Relaxed crystal structures

BaCe2O2Te2 (I4/mmm), relaxed in r2SCAN:
{"group": "I4/mmm", "cell": {"a": 4.122, "c": 21.426}, "sites": [["Ba", "2a", 0, 0, 0], ["Ce", "4e", 0, 0, 0.1956], ["Te", "4e", 0, 0, 0.3994], ["O", "4d", 0, 0.5, 0.25]]}

Ba2CeO4 (P-62m), relaxed in r2SCAN:
{"group": "P-62m", "cell": {"a": 10.863, "c": 3.687}, "sites": [["Ba", "1a", 0, 0, 0], ["Ba", "2d", "1/3", "2/3", 0.5], ["Ba", "3g", 0.6926, 0, 0.5], ["Ce", "3f", 0.3393, 0, 0], ["O", "3g", 0.1845, 0, 0.5], ["O", "3g", 0.4574, 0, 0.5], ["O", "6j", 0.4406, 0.2303, 0]]}

Ba3La2Ce3O12 (P-62m), relaxed in r2SCAN:
{"group": "P-62m", "cell": {"a": 10.531, "c": 3.607}, "sites": [["La", "2d", "1/3", "2/3", 0.5], ["Ba", "3g", 0.7242, 0, 0.5], ["Ce", "3f", 0.3564, 0, 0], ["O", "3g", 0.2202, 0, 0.5], ["O", "3g", 0.4816, 0, 0.5], ["O", "6j", 0.471, 0.2459, 0]]}

Ba2CaLa2Ce3O12 (Amm2), relaxed in r2SCAN:
{"group": "Amm2", "cell": {"a": 3.701, "b": 17.41, "c": 10.177}, "sites": [["Ba", "4e", 0.5, 0.1676, 0.5], ["Ca", "2b", 0.5, 0, 0.7124], ["La", "4e", 0.5, 0.363, 0.6353], ["Ce", "2a", 0, 0, 0.3546], ["Ce", "4d", 0, 0.1678, 0.8219], ["O", "2b", 0.5, 0, 0.206], ["O", "4e", 0.5, 0.1003, 0.8981], ["O", "2b", 0.5, 0, 0.4776], ["O", "4e", 0.5, 0.2372, 0.7549], ["O", "4d", 0, 0.1218, 0.3026], ["O", "4d", 0, 0.2099, 0.0281], ["O", "4d", 0, 0.0926, 0.6559]]}

Sr2CaLa2Ce3O12 (Amm2), relaxed in r2SCAN:
{"group": "Amm2", "cell": {"a": 3.685, "b": 17.038, "c": 9.942}, "sites": [["Sr", "4e", 0.5, 0.1677, 0.5], ["Ca", "2b", 0.5, 0, 0.7154], ["La", "4e", 0.5, 0.3634, 0.6349], ["Ce", "2a", 0, 0, 0.366], ["Ce", "4d", 0, 0.1716, 0.816], ["O", "2b", 0.5, 0, 0.2093], ["O", "4e", 0.5, 0.1001, 0.8946], ["O", "2b", 0.5, 0, 0.4845], ["O", "4e", 0.5, 0.2384, 0.749], ["O", "4d", 0, 0.1254, 0.3122], ["O", "4d", 0, 0.2159, 0.0257], ["O", "4d", 0, 0.0963, 0.6435]]}

Ba2CeTiO6 (Fm-3m), relaxed in PBEsol:
{"group": "Fm-3m", "cell": {"a": 8.365}, "sites": [["Ba", "8c", 0.25, 0.25, 0.25], ["Ce", "4a", 0, 0, 0], ["Ti", "4b", 0.5, 0.5, 0.5], ["O", "24e", 0.2648, 0, 0]]}

Ba2CeGeO6 (Fm-3m), relaxed in PBEsol:
{"group": "Fm-3m", "cell": {"a": 8.276}, "sites": [["Ba", "8c", 0.25, 0.25, 0.25], ["Ce", "4a", 0, 0, 0], ["Ge", "4b", 0.5, 0.5, 0.5], ["O", "24e", 0.2674, 0, 0]]}

KBaCeSbO6 (F-43m), relaxed in r2SCAN:
{"group": "F-43m", "cell": {"a": 8.444}, "sites": [["K", "4c", 0.25, 0.25, 0.25], ["Ba", "4d", 0.75, 0.75, 0.75], ["Ce", "4a", 0, 0, 0], ["Sb", "4b", 0.5, 0.5, 0.5], ["O", "24f", 0.2638, 0, 0]]}

BaCaCeO4 (Pmc21), relaxed in r2SCAN:
{"group": "Pmc2_1", "cell": {"a": 3.586, "b": 6.131, "c": 10.558}, "sites": [["Ba", "2b", 0.5, 0.8177, 0.322], ["Ca", "2b", 0.5, 0.69, 0.6755], ["Ce", "2a", 0, 0.7338, 0.0035], ["O", "2b", 0.5, 0.9672, 0.0539], ["O", "2b", 0.5, 0.5075, 0.9756], ["O", "2a", 0, 0.1427, 0.3065], ["O", "2a", 0, 0.42, 0.6902]]}

Ba2CeMnO6 (Fm-3m), relaxed in r2SCAN:
{"group": "Fm-3m", "cell": {"a": 8.29}, "sites": [["Ba", "8c", 0.25, 0.25, 0.25], ["Ce", "4a", 0, 0, 0], ["Mn", "4b", 0.5, 0.5, 0.5], ["O", "24e", 0.2683, 0, 0]]}

Ba2CeTcO6 (Fm-3m), relaxed in PBEsol:
{"group": "Fm-3m", "cell": {"a": 8.405}, "sites": [["Ba", "8c", 0.25, 0.25, 0.25], ["Ce", "4a", 0, 0, 0], ["Tc", "4b", 0.5, 0.5, 0.5], ["O", "24e", 0.2638, 0, 0]]}

BaSrCeO4 (Pmc21), relaxed in r2SCAN:
{"group": "Pmc2_1", "cell": {"a": 3.65, "b": 6.286, "c": 10.664}, "sites": [["Ba", "2b", 0.5, 0.8147, 0.322], ["Sr", "2b", 0.5, 0.6887, 0.6781], ["Ce", "2a", 0, 0.7418, 0.0015], ["O", "2b", 0.5, 0.9653, 0.049], ["O", "2b", 0.5, 0.5239, 0.9638], ["O", "2a", 0, 0.1294, 0.31], ["O", "2a", 0, 0.4047, 0.6872]]}
